Relaxed surfaces of Na3SbMg2O6 (C2/m)

Miller indices refer to the conventional cell with roughly a = 5.3 Å, b = 9.2 Å, c = 5.6 Å, beta = 108.4°. A slab's termination, or an adsorbate's site, needn't be the most stable one. Unless it was free, the lattice is the bulk crystal's, which may come from another functional.

A (131) slab (10 Mg, 15 Na, 30 O and 5 Sb atoms), relaxed in r2SCAN+rVV10:
60
Lattice="7.1004 0 0 3.1357 8.2987 0 0 0 24.0732" pbc="T T F"
Na 2.627 1.308 7.416
O 7.48 1.88 7.447
Na 8.406 3.985 7.402
Na 7.188 6.814 7.446
O 6.071 4.719 7.481
O 4.825 7.292 7.471
O 3.669 3.556 7.642
O 2.411 6.145 7.646
Mg 5.67 2.647 7.683
Sb 4.266 5.441 7.748
Mg 10.083 8.29 7.679
O 4.915 0.656 7.803
O 5.467 2.553 9.748
O 4.204 5.411 9.696
O 9.878 8.186 9.747
Sb 4.867 0.632 9.804
Na 7.82 2.019 9.754
Mg 3.541 3.376 9.83
Na 6.491 4.784 9.821
Mg 9.306 6.169 9.837
O 3.002 1.36 9.9
O 7.395 7.018 9.898
Na 5.104 7.594 9.876
O 1.611 4.171 10.021
O 4.843 0.617 11.819
O 3.436 3.42 11.945
O 9.271 6.058 11.947
Na 0 0 12.037
Mg 2.889 1.382 12.038
Sb 1.568 4.149 12.037
Na 4.491 5.521 12.019
Mg 7.347 6.917 12.035
O 0.965 2.24 12.126
Na 5.745 2.777 12.054
O 6.8 4.879 12.128
O 5.393 7.682 12.254
O 8.625 4.127 14.052
Na 5.132 0.704 14.197
O 2.841 1.28 14.175
Mg 0.93 2.129 14.236
Mg 6.695 4.923 14.243
O 7.234 6.938 14.174
O 0.358 0.113 14.326
Na 3.745 3.515 14.253
O 4.769 5.745 14.326
Na 2.417 6.28 14.319
Sb 5.369 7.667 14.269
O 6.032 2.887 14.377
Sb 5.97 2.858 16.325
O 5.321 7.643 16.27
Mg 0.154 0.008 16.394
O 7.825 2.154 16.427
O 6.568 4.743 16.431
Mg 4.566 5.652 16.39
O 5.411 1.007 16.602
Na 3.048 1.484 16.627
O 4.166 3.58 16.592
O 2.756 6.418 16.626
Na 1.83 4.314 16.671
Na 7.61 6.99 16.657

A (10-1) slab (10 Mg, 15 Na, 30 O and 5 Sb atoms), relaxed in r2SCAN+rVV10:
60
Lattice="6.4044 0 0 0 9.1935 0 0 0 24.0924" pbc="T T F"
O 3.254 0 7.445
Na 1.483 1.495 7.414
Na 1.483 7.698 7.414
O 3.291 3.166 7.493
Na 1.413 4.597 7.48
O 3.291 6.027 7.493
Mg 4.55 1.469 7.685
O 5.961 3.156 7.651
O 5.961 6.038 7.651
Mg 4.55 7.724 7.685
O 6.084 0 7.818
Sb 4.599 4.597 7.765
O 4.68 4.597 9.708
Na 2.917 0 9.79
Sb 6.142 0 9.813
O 4.766 1.478 9.758
Na 2.884 2.981 9.835
Mg 6.15 3.047 9.844
Mg 6.15 6.147 9.844
Na 2.884 6.212 9.835
O 4.766 7.716 9.758
O 1.103 1.469 9.908
O 1.103 7.725 9.908
O 1.157 4.597 10.029
O 6.169 0 11.824
Mg 1.197 1.519 12.046
Na 4.399 1.572 12.046
O 6.233 3.133 11.954
Sb 1.197 4.597 12.046
Na 4.399 4.597 12.046
O 6.233 6.06 11.954
Na 4.399 7.622 12.046
Mg 1.197 7.674 12.046
O 2.565 3.133 12.138
O 2.565 6.06 12.138
O 2.628 0 12.268
O 1.237 4.597 14.064
O 1.291 1.469 14.185
Mg 2.648 3.047 14.249
Mg 2.648 6.147 14.249
O 1.291 7.725 14.185
Sb 2.656 0 14.279
Na 5.881 0 14.303
O 4.032 1.478 14.334
Na 5.914 2.981 14.258
Na 5.914 6.212 14.258
O 4.032 7.716 14.334
O 4.118 4.597 14.384
O 2.714 0 16.274
Sb 4.199 4.597 16.327
Mg 4.248 1.469 16.408
O 2.837 3.156 16.442
O 2.837 6.038 16.442
Mg 4.248 7.724 16.408
O 5.544 0 16.647
O 5.507 3.166 16.6
Na 0.981 4.597 16.613
O 5.507 6.027 16.6
Na 0.91 1.495 16.678
Na 0.91 7.698 16.678
